Relaxed structures: Fd-3m LaRu2(100) on F-43m ZnS(100)

1 cell of LaRu2(100) on 2 of ZnS(100), with [01-1] along [001]; the film is strained by −0.8% and −0.8% in the plane and +2.1% along its normal. The learned potential PET-MAD placed the film on the substrate, for up to three pairs of terminations. DFT then relaxed up to 6 Å on each side of the interface, with the rest of the substrate held and the rest of the film rigid, and the same atoms of each slab alone.

The interface (7 La, 14 Ru, 14 S and 14 Zn atoms), relaxed in r2SCAN+rVV10:
49
Lattice="3.7975 3.7975 0 -3.7975 3.7975 0 0 0 44.8" pbc="T T F"
S -0.004 1.899 6.678
Zn -0.004 0.452 8.287
Zn -0.002 3.349 8.286
S -1.901 3.801 9.549
S 1.893 3.801 9.551
Zn -1.876 5.699 10.903
Zn 1.87 5.699 10.905
S -0.003 1.899 12.231
S -0.003 5.697 12.26
Zn 0 0 13.586
Zn 0 3.797 13.586
S -1.899 3.798 14.929
S 1.899 3.797 14.929
Zn -1.899 1.899 16.272
Zn 1.899 1.899 16.272
S 0 1.899 17.614
S 0 5.696 17.614
Zn 0 0 18.957
Zn 0 3.797 18.957
S -1.893 3.843 20.271
S 1.893 3.773 20.325
Zn 1.826 5.756 21.558
Zn -1.872 5.663 21.716
S -0.102 1.771 22.963
S 0.068 5.642 22.995
Zn 3.236 3.677 24.312
Zn 0.612 2.706 24.898
S -1.453 4.487 25.459
La 1.359 5.62 25.746
Ru 2.359 2.786 26.659
Ru 0.417 0.743 26.829
La -0.412 3.569 27.958
Ru 2.389 4.497 28.766
Ru 0.376 6.536 28.77
La 1.423 1.652 29.828
Ru -1.535 2.517 30.731
Ru 0.476 4.535 30.793
La 3.265 3.526 31.71
Ru 0.393 2.646 32.668
Ru -1.513 4.476 32.725
La 1.37 5.445 33.714
Ru 0.504 0.793 34.667
Ru 2.263 2.598 34.688
La -0.525 3.59 35.587
Ru 0.309 6.558 36.645
Ru 2.413 4.425 36.659
La 1.338 1.678 38.13
Ru -1.408 2.761 38.098
Ru 0.428 4.538 38.111

The strained slab of Fd-3m LaRu2(100) alone (7 La and 14 Ru atoms), relaxed in r2SCAN+rVV10:
21
Lattice="3.7975 3.7975 0 -3.7975 3.7975 0 0 0 25.6" pbc="T T F"
La 2.205 4.841 6.523
Ru 0.652 0.791 7.802
Ru 2.464 2.598 7.804
La -0.407 3.643 8.662
Ru 0.614 6.423 9.483
Ru 2.389 4.633 9.639
La 1.484 1.748 10.639
Ru -1.365 2.689 11.587
Ru 0.563 4.621 11.582
La 3.385 3.643 12.53
Ru 0.513 2.763 13.489
Ru -1.393 4.593 13.546
La 1.489 5.561 14.534
Ru 0.623 0.91 15.487
Ru 2.383 2.714 15.509
La -0.405 3.707 16.408
Ru 2.533 4.542 17.48
Ru 0.429 6.674 17.465
Ru -1.288 2.878 18.918
Ru 0.547 4.654 18.931
La 1.458 1.794 18.951

The interface (7 La, 14 Ru, 14 S and 14 Zn atoms), relaxed in r2SCAN+rVV10:
49
Lattice="3.7975 3.7975 0 -3.7975 3.7975 0 0 0 46.08" pbc="T T F"
S -0.004 1.899 6.896
Zn -0.004 0.452 8.505
Zn -0.002 3.349 8.504
S -1.901 3.801 9.767
S 1.893 3.801 9.769
Zn -1.876 5.699 11.121
Zn 1.87 5.699 11.123
S -0.003 1.899 12.449
S -0.003 5.697 12.478
Zn 0 0 13.804
Zn 0 3.797 13.804
S -1.899 3.798 15.147
S 1.899 3.797 15.147
Zn -1.899 1.899 16.489
Zn 1.899 1.899 16.489
S 0 1.899 17.832
S 0 5.696 17.832
Zn 0 0 19.174
Zn 0 3.797 19.174
S -1.896 3.814 20.496
S 1.907 3.778 20.532
Zn 1.854 5.726 21.813
Zn -1.818 5.658 21.895
S -0.015 1.897 23.107
S 0.073 5.648 23.291
Zn 3.219 3.861 24.403
Zn 0.356 3.533 24.711
S -1.703 4.679 25.993
Ru 2.074 3.183 26.561
Ru -0.035 1.309 26.738
La 0.913 5.863 26.922
Ru -1.703 4.812 28.309
Ru 0.001 3.004 28.4
La 2.907 3.978 29.42
Ru -1.849 3.042 30.291
Ru 0.102 5.03 30.305
La 0.996 2.099 31.314
Ru 1.973 4.894 32.349
Ru 0.143 6.8 32.292
La -0.887 3.977 33.294
Ru 0.137 1.132 34.215
Ru 2.002 3.04 34.193
La 1.058 5.848 35.192
Ru 0.115 3.012 36.178
Ru -1.887 5.004 36.328
La 2.984 3.944 37.192
Ru -1.883 3.028 38.006
Ru 0.126 5.01 38.012
La 0.44 2.697 39.182

The strained slab of Fd-3m LaRu2(100) alone (7 La and 14 Ru atoms), relaxed in r2SCAN+rVV10:
21
Lattice="3.7975 3.7975 0 -3.7975 3.7975 0 0 0 25.6" pbc="T T F"
La 1.006 5.701 6.535
Ru 0.355 1.176 6.698
Ru 2.432 3.09 6.657
Ru 0.137 3.083 8.101
Ru -1.582 4.673 8.187
La 3.023 3.947 9.232
Ru -1.831 2.941 10.085
Ru 0.253 4.989 10.105
La 1.078 2.052 11.121
Ru 0.175 6.749 12.132
Ru 2.005 4.843 12.189
La -0.855 3.926 13.134
Ru 2.034 2.989 14.033
Ru 0.169 1.081 14.055
La 1.09 5.797 15.032
Ru 0.147 2.961 16.017
Ru -1.855 4.953 16.167
La 3.016 3.893 17.031
Ru -1.851 2.977 17.845
Ru 0.158 4.959 17.851
La 0.472 2.646 19.022

The interface (7 La, 14 Ru, 14 S and 14 Zn atoms), relaxed in r2SCAN+rVV10:
49
Lattice="3.7975 3.7975 0 -3.7975 3.7975 0 0 0 44.8" pbc="T T F"
Zn 1.893 1.901 6.978
S -0.215 1.901 7.178
S 0.205 5.699 7.174
Zn -0.002 0.001 8.565
Zn -0.002 3.801 8.565
S -1.901 3.815 9.917
S 1.896 3.783 9.915
Zn -1.898 1.899 11.255
Zn 1.899 1.901 11.277
S 0 1.899 12.599
S 0 5.696 12.599
Zn 0 0 13.941
Zn 0 3.797 13.941
S -1.899 3.798 15.284
S 1.899 3.797 15.284
Zn -1.899 1.899 16.627
Zn 1.899 1.899 16.627
S 0 1.899 17.969
S 0 5.696 17.969
Zn 0.024 3.799 19.299
Zn 3.772 3.793 19.322
S -1.884 3.794 20.612
S 1.88 3.778 20.691
Zn -1.921 1.94 21.972
Zn -1.948 5.631 22.013
S -0.026 5.805 23.333
S -0.044 1.649 23.396
Zn 0.819 3.966 24.355
Ru 3.224 3.663 25.04
Ru 1.287 1.773 25.5
La -1.712 2.715 25.734
Ru 1.201 3.879 26.953
Ru -0.637 5.486 27.032
La 0.193 0.906 28.025
Ru -0.805 3.804 28.951
Ru 1.282 5.75 28.955
La 2.127 2.86 29.938
Ru -0.706 1.976 30.944
Ru -2.612 3.806 31.001
La 0.268 4.744 31.945
Ru 3.129 3.835 32.845
Ru 1.221 1.97 32.867
La -1.658 2.892 33.844
Ru -0.696 5.746 34.83
Ru 1.295 3.744 34.98
La 0.235 1.019 35.843
Ru -0.681 3.748 36.657
Ru 1.301 5.756 36.663
La -1.012 6.071 37.834
